Relaxed crystal structures

ZrRu3O8 (Immm), relaxed in r2SCAN:
{"group": "Immm", "cell": {"a": 6.244, "b": 6.548, "c": 6.554}, "sites": [["Zr", "2a", 0, 0, 0], ["Ru", "2b", 0, 0.5, 0.5], ["Ru", "4f", 0.2498, 0.5, 0], ["O", "4g", 0, 0.3147, 0], ["O", "4h", 0, 0.1984, 0.5], ["O", "8m", 0.2578, 0, 0.2032]]}

Fe3ZrO8 (Immm), relaxed in r2SCAN:
{"group": "Immm", "cell": {"a": 5.803, "b": 6.659, "c": 6.631}, "sites": [["Zr", "2a", 0, 0, 0], ["Fe", "2b", 0, 0.5, 0.5], ["Fe", "4f", 0.2476, 0.5, 0], ["O", "4g", 0, 0.3178, 0], ["O", "4h", 0, 0.1745, 0.5], ["O", "8m", 0.2752, 0, 0.1932]]}

Fe3TiO8 (Immm), relaxed in r2SCAN:
{"group": "Immm", "cell": {"a": 5.611, "b": 6.502, "c": 6.595}, "sites": [["Ti", "2a", 0, 0, 0], ["Fe", "2b", 0, 0.5, 0.5], ["Fe", "4f", 0.2485, 0.5, 0], ["O", "4g", 0, 0.3109, 0], ["O", "4h", 0, 0.1805, 0.5], ["O", "8m", 0.2597, 0, 0.1885]]}

Fe3HfO8 (Immm), relaxed in r2SCAN:
{"group": "Immm", "cell": {"a": 5.786, "b": 6.627, "c": 6.628}, "sites": [["Hf", "2a", 0, 0, 0], ["Fe", "2b", 0, 0.5, 0.5], ["Fe", "4f", 0.2478, 0.5, 0], ["O", "4g", 0, 0.3162, 0], ["O", "4h", 0, 0.1754, 0.5], ["O", "8m", 0.2737, 0, 0.1931]]}

GeRu3O8 (Immm), relaxed in r2SCAN:
{"group": "Immm", "cell": {"a": 5.977, "b": 6.488, "c": 6.386}, "sites": [["Ge", "2a", 0, 0, 0], ["Ru", "2b", 0, 0.5, 0.5], ["Ru", "4f", 0.2581, 0.5, 0], ["O", "4g", 0, 0.3045, 0], ["O", "4h", 0, 0.2072, 0.5], ["O", "8m", 0.2382, 0, 0.1912]]}

PbRu3O8 (Immm), relaxed in r2SCAN:
{"group": "Immm", "cell": {"a": 6.431, "b": 6.58, "c": 6.481}, "sites": [["Pb", "2a", 0, 0, 0], ["Ru", "2b", 0, 0.5, 0.5], ["Ru", "4f", 0.2482, 0.5, 0], ["O", "4g", 0, 0.3215, 0], ["O", "4h", 0, 0.1934, 0.5], ["O", "8m", 0.2722, 0, 0.2025]]}

GeRu3O8 (Immm), relaxed in PBEsol:
{"group": "Immm", "cell": {"a": 6.119, "b": 6.304, "c": 6.304}, "sites": [["Ge", "2a", 0, 0, 0], ["Ru", "2b", 0, 0.5, 0.5], ["Ru", "4f", 0.2519, 0.5, 0], ["O", "4g", 0, 0.3035, 0], ["O", "4h", 0, 0.1946, 0.5], ["O", "8m", 0.2456, 0, 0.1927]]}
